Relaxed structures from a DFT study of Ga on Si's site in GeSi3 (P-4m2)

They can include metastable forms and reference structures, such as a clean host or a free molecule. Learned potentials proposed many of the starting structures, and made any amorphous part.

A periodic cell (GaGe12Si35, charge -1), relaxed in r2SCAN:
48
Lattice="-3.8855 -7.7711 -5.4926 3.8855 -7.7711 5.4926 -7.7711 3.8855 5.4926" pbc="T T T"
Si -5.834 -5.834 -2.775
Si -1.935 -9.716 -2.722
Ga -1.942 -5.828 -2.743
Si -1.948 -11.661 -1.422
Si -5.819 -7.763 -1.406
Si -1.938 -7.796 -1.389
Si -5.816 -3.903 -1.419
Si -1.936 -3.86 -1.388
Ge -0.021 -11.67 -0.004
Ge -7.77 -7.76 -0.002
Ge -3.875 -7.789 0.012
Ge -0.007 -7.791 0.013
Ge -7.75 -3.876 -0.006
Ge -3.876 -3.865 0.01
Ge -0.007 -3.852 0.016
Si -0.019 -13.61 1.38
Si -3.902 -9.721 1.416
Si 0.001 -9.731 1.404
Si -7.771 -5.819 1.404
Si -3.881 -5.826 1.392
Si 0.006 -5.821 1.38
Si -7.744 -1.94 1.387
Si -3.877 -1.936 1.421
Si 0.022 -1.925 1.416
Si -1.945 -9.718 2.749
Si -5.822 -5.829 2.747
Si -1.93 -5.819 2.733
Si 1.936 -5.828 2.74
Si -5.82 -1.932 2.741
Si -5.838 -9.721 2.763
Si 1.927 -9.713 2.765
Si -1.926 -1.934 2.752
Si -5.834 -11.663 4.101
Si -5.831 -7.77 4.095
Si -1.937 -7.76 4.07
Si 1.932 -7.77 4.066
Si -5.837 -3.88 4.083
Si -1.943 -3.883 4.085
Si -5.84 0.005 4.09
Ge -3.867 -7.775 5.488
Ge -0.001 -7.772 5.495
Ge 3.859 -7.77 5.485
Ge -3.892 -3.886 5.495
Ge -0.001 -3.887 5.497
Si -3.907 -5.833 6.896
Si -0.022 -5.831 6.899
Si -3.886 -1.938 6.891
Si -1.963 -5.824 8.241

A periodic cell (GaGe12Si35, charge -1), relaxed in r2SCAN:
48
Lattice="-3.8855 -7.7711 -5.4926 3.8855 -7.7711 5.4926 -7.7711 3.8855 5.4926" pbc="T T T"
Si -1.945 -9.699 -2.751
Si -5.864 -5.83 -2.73
Si -1.93 -11.639 -1.419
Si -5.843 -7.767 -1.404
Si -1.917 -7.759 -1.404
Si -5.853 -3.893 -1.402
Si -1.915 -3.887 -1.401
Ge -3.873 -11.662 0.001
Ge -7.771 -7.78 0.016
Ge -3.88 -7.771 -0.012
Ge 0.008 -7.771 0.018
Ge -7.785 -3.868 0.014
Ge -3.88 -3.878 -0.019
Ge 0.011 -3.881 0.021
Ga -0.001 -13.601 1.408
Si -3.89 -9.713 1.396
Si -0.007 -9.724 1.374
Si -7.767 -5.823 1.402
Si -3.874 -5.82 1.383
Si 0.009 -5.829 1.404
Si -7.763 -1.937 1.427
Si -3.866 -1.947 1.396
Si 0.016 -1.932 1.377
Si -1.943 -9.722 2.741
Si 1.922 -9.731 2.73
Si -5.809 -5.82 2.733
Si -1.939 -5.83 2.747
Si -5.805 -1.94 2.742
Si -1.921 -1.936 2.739
Si -5.829 -9.714 2.753
Si 1.938 -5.835 2.764
Si -9.687 -1.933 2.771
Si -5.838 -11.673 4.076
Si -5.837 -7.754 4.075
Si -1.94 -7.78 4.084
Si 1.954 -7.801 4.069
Si -5.824 -3.883 4.084
Si -1.932 -3.881 4.081
Si -5.824 0 4.087
Ge -7.772 -7.767 5.477
Ge -3.891 -7.781 5.491
Ge 0.014 -7.777 5.485
Ge -3.879 -3.886 5.494
Si -3.9 -5.837 6.888
Si -0.01 -5.841 6.895
Si -3.894 -1.949 6.905
Si -1.951 -5.835 8.222
Ge -3.891 -3.89 10.967

A periodic cell (GaGe24Si71, charge -1), relaxed in r2SCAN:
96
Lattice="7.7711 0 -10.9852 3.8855 11.6566 -5.4926 7.7711 3.8855 10.9852" pbc="T T T"
Si 9.722 9.724 -13.735
Si 9.711 7.777 -12.398
Si 9.697 11.669 -12.388
Si 13.611 11.663 -12.392
Ge 7.775 7.78 -10.986
Ge 11.654 7.773 -10.992
Ge 7.77 11.65 -10.975
Ge 11.655 11.656 -10.998
Ga 7.769 1.945 -9.568
Si 7.771 5.83 -9.605
Si 11.645 5.827 -9.589
Si 7.767 9.711 -9.583
Si 11.657 9.716 -9.587
Si 15.539 13.591 -9.595
Si 9.74 1.943 -8.228
Si 5.835 5.818 -8.244
Si 9.704 5.82 -8.242
Si 5.832 9.708 -8.245
Si 9.713 9.714 -8.242
Si 13.6 9.713 -8.24
Si 5.809 3.875 -6.893
Si 9.727 3.875 -6.893
Si 5.824 7.764 -6.906
Si 9.71 7.766 -6.902
Si 13.596 7.769 -6.897
Si 5.813 11.641 -6.901
Si 9.703 11.659 -6.899
Si 13.598 11.659 -6.9
Ge 3.883 3.89 -5.481
Ge 7.768 3.882 -5.503
Ge 11.657 3.896 -5.483
Ge 3.889 7.761 -5.493
Ge 7.765 7.767 -5.497
Ge 11.652 7.768 -5.495
Ge 7.759 11.659 -5.493
Ge 11.65 11.662 -5.502
Ge 15.543 11.655 -5.497
Si 3.875 1.942 -4.09
Si 7.766 1.94 -4.096
Si 3.881 5.829 -4.09
Si 7.772 5.822 -4.093
Si 11.669 5.832 -4.078
Si 3.883 9.712 -4.116
Si 7.767 9.711 -4.093
Si 11.649 9.719 -4.102
Si 15.539 9.715 -4.09
Si 11.671 13.6 -4.091
Si 15.55 13.599 -4.093
Si 5.821 1.944 -2.752
Si 9.711 1.944 -2.755
Si 1.947 5.832 -2.751
Si 5.819 9.721 -2.756
Si 13.586 9.716 -2.757
Si 9.729 13.598 -2.753
Si 1.941 1.943 -2.736
Si 5.828 5.828 -2.749
Si 9.716 5.827 -2.747
Si 13.607 5.833 -2.733
Si 9.711 9.715 -2.749
Si 13.61 13.603 -2.746
Si 1.928 3.9 -1.406
Si 5.822 3.885 -1.403
Si 9.719 3.883 -1.402
Si 13.611 3.873 -1.407
Si 5.828 7.777 -1.413
Si 9.718 7.771 -1.403
Si 13.613 7.788 -1.405
Si 9.714 11.657 -1.403
Si 13.603 11.656 -1.409
Ge 3.876 3.879 -0.001
Ge 7.77 3.886 -0.004
Ge 11.665 3.89 0
Ge 7.769 7.771 -0.004
Ge 11.664 7.766 -0.001
Ge 15.541 7.777 -0.005
Ge 7.768 11.64 0.001
Ge 11.66 11.651 -0.003
Si 3.896 1.94 1.416
Si 7.752 5.828 1.401
Si 11.644 5.828 1.415
Si 7.78 9.706 1.41
Si 11.659 9.708 1.404
Si 11.653 13.592 1.403
Si 5.812 5.824 2.745
Si 9.695 5.827 2.737
Si 9.701 13.599 2.738
Si 13.571 5.83 2.756
Si 9.718 9.706 2.754
Si 5.827 3.881 4.092
Si 9.715 3.89 4.091
Si 9.715 7.763 4.094
Si 9.717 11.657 4.085
Ge 7.771 3.883 5.494
Ge 7.769 7.77 5.494
Si 7.773 5.826 6.899
Ge 7.77 3.884 10.979

A periodic cell (GaGe12Si35, charge -1), relaxed in HSE06:
48
Lattice="-3.8855 -7.7711 -5.4926 3.8855 -7.7711 5.4926 -7.7711 3.8855 5.4926" pbc="T T T"
Si -1.945 -9.699 -2.751
Si -5.864 -5.83 -2.73
Si -1.93 -11.639 -1.419
Si -5.843 -7.767 -1.404
Si -1.917 -7.759 -1.404
Si -5.853 -3.893 -1.402
Si -1.915 -3.887 -1.401
Ge -3.873 -11.662 0.001
Ge -7.771 -7.78 0.016
Ge -3.88 -7.771 -0.012
Ge 0.008 -7.771 0.018
Ge -7.785 -3.868 0.014
Ge -3.88 -3.878 -0.019
Ge 0.011 -3.881 0.021
Ga -0.001 -13.601 1.408
Si -3.89 -9.713 1.396
Si -0.007 -9.724 1.374
Si -7.767 -5.823 1.402
Si -3.874 -5.82 1.383
Si 0.009 -5.829 1.404
Si -7.763 -1.937 1.427
Si -3.866 -1.947 1.396
Si 0.016 -1.932 1.377
Si -1.943 -9.722 2.741
Si 1.922 -9.731 2.73
Si -5.809 -5.82 2.733
Si -1.939 -5.83 2.747
Si -5.805 -1.94 2.742
Si -1.921 -1.936 2.739
Si -5.829 -9.714 2.753
Si 1.938 -5.835 2.764
Si -9.687 -1.933 2.771
Si -5.838 -11.673 4.076
Si -5.837 -7.754 4.075
Si -1.94 -7.78 4.084
Si 1.954 -7.801 4.069
Si -5.824 -3.883 4.084
Si -1.932 -3.881 4.081
Si -5.824 0 4.087
Ge -7.772 -7.767 5.477
Ge -3.891 -7.781 5.491
Ge 0.014 -7.777 5.485
Ge -3.879 -3.886 5.494
Si -3.9 -5.837 6.888
Si -0.01 -5.841 6.895
Si -3.894 -1.949 6.905
Si -1.951 -5.835 8.222
Ge -3.891 -3.89 10.967

A periodic cell (GaGe12Si35, net moment 1 μB), relaxed in HSE06:
48
Lattice="-3.8855 -7.7711 -5.4926 3.8855 -7.7711 5.4926 -7.7711 3.8855 5.4926" pbc="T T T"
Si -5.859 -5.832 -2.73
Si -1.935 -11.645 -1.416
Si -5.835 -7.768 -1.39
Si -1.914 -7.763 -1.389
Si -5.839 -3.891 -1.392
Si -1.918 -3.887 -1.386
Ge -3.87 -11.664 -0.003
Ge -7.764 -7.778 0.013
Ge -3.874 -7.767 -0.01
Ge -7.768 -3.872 0.01
Ge -3.877 -3.882 -0.012
Ga 0.01 -13.599 1.441
Si -3.878 -9.715 1.391
Si 0.005 -9.737 1.4
Si -7.757 -5.825 1.404
Si -3.869 -5.825 1.393
Si 0.012 -5.83 1.409
Si -7.748 -1.936 1.424
Si -3.864 -1.944 1.4
Si 0.019 -1.921 1.404
Si -5.817 -9.715 2.735
Si -1.939 -9.724 2.739
Si -9.699 -5.809 2.741
Si -5.806 -5.818 2.732
Si -1.932 -5.829 2.745
Si -5.8 -1.94 2.742
Si -1.925 -1.934 2.744
Si -9.665 -1.937 2.767
Si -5.815 -11.667 4.078
Si -5.816 -7.762 4.074
Si -1.932 -7.779 4.089
Si 1.946 -7.79 4.076
Si -5.812 -3.885 4.091
Si -1.925 -3.884 4.089
Si -5.814 0.001 4.096
Ge -7.761 -7.763 5.439
Ge -3.878 -7.779 5.486
Ge 0.013 -7.775 5.486
Ge -7.752 -3.895 5.498
Ge -3.869 -3.889 5.489
Ge -7.754 0.012 5.499
Si -3.885 -5.835 6.89
Si -0.004 -5.837 6.901
Si -3.882 -1.952 6.899
Si -5.826 -5.848 8.226
Si -1.942 -5.839 8.221
Si -5.822 -1.946 8.239
Ge -3.878 -3.897 10.93

A periodic cell (GaGe12Si35, charge -1), relaxed in DD-RSH-CAM:
48
Lattice="-3.8855 -7.7711 -5.4926 3.8855 -7.7711 5.4926 -7.7711 3.8855 5.4926" pbc="T T T"
Si -5.868 -5.83 -2.725
Si -1.933 -11.638 -1.423
Si -5.846 -7.768 -1.404
Si -1.916 -7.76 -1.403
Si -5.852 -3.891 -1.403
Si -1.918 -3.887 -1.402
Ge -3.875 -11.662 0
Ge -3.881 -7.771 -0.011
Ge 0.011 -7.77 0.017
Ge -7.782 -3.868 0.014
Ge -3.881 -3.882 -0.015
Ge 0.01 -3.885 0.019
Ga 0 -13.599 1.408
Si -3.889 -9.713 1.398
Si -0.004 -9.719 1.38
Si -7.769 -5.824 1.402
Si -3.876 -5.823 1.388
Si 0.009 -5.83 1.408
Si -7.759 -1.935 1.427
Si -3.866 -1.946 1.397
Si 0.014 -1.939 1.382
Si -1.943 -9.721 2.741
Si 1.926 -9.729 2.733
Si -9.716 -5.813 2.741
Si -5.813 -5.82 2.733
Si -1.94 -5.831 2.747
Si -5.805 -1.939 2.742
Si -1.924 -1.937 2.741
Si -5.828 -9.715 2.751
Si 1.939 -5.833 2.762
Si -9.678 -1.935 2.774
Si -5.834 -11.673 4.073
Si -5.834 -7.755 4.069
Si -1.942 -7.779 4.082
Si 1.951 -7.799 4.066
Si -5.823 -3.883 4.08
Si -1.933 -3.883 4.079
Si -5.825 0.001 4.083
Ge -7.772 -7.752 5.468
Ge -3.891 -7.777 5.491
Ge 0.012 -7.774 5.486
Ge -3.88 -3.887 5.493
Ge -3.889 -0.012 5.509
Si -3.898 -5.835 6.891
Si -0.011 -5.838 6.899
Si -3.893 -1.952 6.908
Si -1.95 -5.834 8.222
Ge -3.89 -3.904 10.961

A periodic cell (GaGe12Si35, net moment 1 μB), relaxed in DD-RSH-CAM:
48
Lattice="-3.8855 -7.7711 -5.4926 3.8855 -7.7711 5.4926 -7.7711 3.8855 5.4926" pbc="T T T"
Si -5.868 -5.832 -2.725
Si -1.936 -11.644 -1.424
Si -5.837 -7.77 -1.392
Si -1.911 -7.764 -1.392
Si -5.842 -3.89 -1.394
Si -1.915 -3.885 -1.388
Ge -3.869 -11.664 -0.003
Ge -7.765 -7.78 0.015
Ge -3.874 -7.767 -0.011
Ge -7.77 -3.871 0.012
Ge -3.877 -3.881 -0.013
Ga 0.009 -13.599 1.442
Si -3.879 -9.715 1.396
Si 0.003 -9.735 1.404
Si -7.758 -5.825 1.409
Si -3.868 -5.824 1.396
Si 0.012 -5.83 1.416
Si -7.744 -1.935 1.431
Si -3.861 -1.944 1.406
Si 0.019 -1.923 1.408
Si -5.817 -9.715 2.736
Si -1.94 -9.724 2.74
Si -9.7 -5.807 2.741
Si -5.805 -5.816 2.73
Si -1.933 -5.829 2.745
Si -5.797 -1.94 2.742
Si -1.923 -1.935 2.744
Si -9.658 -1.936 2.773
Si -5.814 -11.669 4.071
Si -5.814 -7.76 4.066
Si -1.932 -7.779 4.084
Si 1.945 -7.793 4.068
Si -5.811 -3.885 4.086
Si -1.925 -3.884 4.084
Si -5.814 0.001 4.091
Ge -7.76 -7.755 5.435
Ge -3.878 -7.779 5.486
Ge 0.014 -7.776 5.485
Ge -7.75 -3.893 5.499
Ge -3.869 -3.888 5.489
Ge -7.752 0.011 5.502
Si -3.887 -5.836 6.895
Si -0.008 -5.837 6.904
Si -3.883 -1.953 6.907
Si -5.829 -5.85 8.224
Si -1.945 -5.84 8.219
Si -5.823 -1.947 8.241
Ge -3.878 -3.904 10.925
